Relaxed structures: KNbO3/La0.5Bi0.5ScO3 on CaHfO3(001)

Each layer is strained to the substrate's lattice, and an alloy is one ordered cell. In a superlattice, the layers' middles were held while the interfaces relaxed.

Bulk La0.5Bi0.5ScO3, strained in its (001) plane, started from a⁻a⁻c⁺ tilts (La0.5Bi0.5ScO3), relaxed in r2SCAN:
{"group": "P2_1/m", "cell": {"a": 5.641, "b": 8.189, "c": 5.641, "beta": 90.0}, "sites": [["Bi", "2e", 0.0103, 0.25, 0.5327], ["La", "2e", 0.4922, 0.25, 0.039], ["O", "2e", 0.0922, 0.75, 0.0324], ["O", "2e", 0.3907, 0.75, 0.5224], ["O", "4f", 0.1978, 0.0619, 0.3028], ["O", "4f", 0.3094, 0.042, 0.8072], ["Sc", "2a", 0, 0, 0], ["Sc", "2d", 0.5, 0, 0.5]]}

Bulk La0.5Bi0.5ScO3, strained in its (001) plane, started from a⁻a⁻c⁻ tilts (La0.5Bi0.5ScO3), relaxed in r2SCAN:
{"group": "P2/c", "cell": {"a": 5.641, "b": 5.641, "c": 8.19, "beta": 91.21}, "sites": [["Bi", "2e", 0, 0.0021, 0.25], ["La", "2f", 0.5, 0.4969, 0.25], ["O", "2e", 0, 0.4019, 0.75], ["O", "2f", 0.5, 0.0861, 0.75], ["O", "4g", 0.2048, 0.2052, 0.0529], ["O", "4g", 0.2989, 0.3006, 0.4576], ["Sc", "2c", 0, 0.5, 0], ["Sc", "2d", 0.5, 0, 0]]}

A superlattice of the two layers (6 Bi, 11 K, 7 La, 11 Nb, 72 O and 13 Sc atoms), relaxed in r2SCAN:
120
Lattice="5.641 0 0 0 5.641 0 0 0 48.6101" pbc="T T T"
Nb 5.601 0.027 0.043
O 4.539 3.997 0.005
O 0.104 0.014 1.948
K 0.035 2.801 2.028
K 2.85 5.618 2.02
O 2.727 2.815 2.066
O 1.381 1.392 4.039
O 4.217 1.396 3.977
Nb 2.936 2.811 3.958
O 1.372 4.229 4.033
O 4.214 4.237 3.973
Nb 0.117 5.633 4.055
K 0.024 2.817 6.017
O 2.82 2.82 6.02
K 2.851 5.637 6.014
O 5.62 5.638 5.999
Nb 0 0 7.998
O 1.41 1.41 7.998
O 4.231 1.41 7.998
Nb 2.821 2.821 7.998
O 1.41 4.231 7.998
O 4.231 4.231 7.998
O 0 0 9.998
K 2.821 0 9.998
K 0 2.821 9.998
O 2.82 2.821 9.998
Nb 0 0 11.997
O 1.41 1.41 11.997
O 4.231 1.41 11.997
Nb 2.821 2.821 11.997
O 1.41 4.231 11.997
O 4.231 4.231 11.997
O 0 0 13.997
K 2.82 0 13.997
K 0 2.82 13.997
O 2.821 2.82 13.997
Nb 0.113 0.005 15.996
O 1.368 1.416 15.973
O 4.193 1.415 16.015
Nb 2.924 2.825 15.995
O 1.371 4.232 15.977
O 4.188 4.236 16.02
K 2.833 0.03 17.966
K 0.023 2.846 17.979
O 2.727 2.804 17.988
O 0.047 5.64 17.994
O 4.186 1.359 19.902
O 4.25 4.201 19.879
Nb 5.608 0.112 20.009
Nb 2.84 2.953 19.997
O 1.468 4.282 20.137
O 1.422 1.371 20.157
O 3.037 2.754 21.903
O 5.331 5.583 21.917
K 0.023 2.915 22.066
La 2.797 0.216 22.154
O 1.314 1.523 23.732
O 1.818 4.541 23.748
Sc 2.8 2.799 24.082
Sc 0.083 5.615 24.099
O 3.974 1.068 24.242
O 4.534 3.93 24.575
O 0.522 0.102 26.123
Bi 5.603 2.676 26.09
O 2.23 2.965 26.112
La 2.886 5.446 26.064
O 4.546 3.922 27.64
O 3.903 1.085 27.785
Sc 0.012 0.002 28.147
Sc 2.835 2.825 28.15
O 1.755 4.547 28.502
O 1.133 1.703 28.652
La 2.781 0.222 30.189
O 3.447 2.692 30.191
Bi 0.07 3.009 30.182
O 5.122 5.457 30.19
O 1.116 1.708 31.725
O 1.745 4.553 31.887
Sc 0 0 32.232
Sc 2.821 2.821 32.232
O 3.896 1.088 32.576
O 4.525 3.933 32.738
O 0.52 0.183 34.279
Bi 5.583 2.636 34.279
O 2.204 2.947 34.279
La 2.864 5.421 34.279
O 4.525 3.933 35.82
O 3.896 1.088 35.982
Sc 0 0 36.326
Sc 2.821 2.821 36.326
O 1.745 4.553 36.67
O 1.116 1.708 36.833
La 2.777 0.22 38.374
O 3.437 2.694 38.374
Bi 0.058 3.005 38.374
O 5.121 5.458 38.374
O 1.117 1.706 39.903
O 1.737 4.551 40.065
Sc 5.635 0.006 40.404
Sc 2.817 2.823 40.407
O 3.889 1.091 40.756
O 4.511 3.944 40.941
O 0.51 0.173 42.436
O 2.199 2.952 42.442
Bi 5.576 2.655 42.473
La 2.859 5.425 42.457
O 4.561 3.9 44.067
O 3.884 1.07 44.192
Sc 0.027 0.033 44.452
Sc 2.759 2.809 44.482
O 1.768 4.584 44.777
O 1.13 1.686 44.967
La 2.747 0.211 46.495
O 3.316 2.765 46.505
O 5.215 5.4 46.511
Bi 5.509 3.132 46.575
O 1.218 1.488 48.191
O 1.562 4.445 48.21
O 4.067 1.132 48.575
Sc 2.822 2.858 48.595
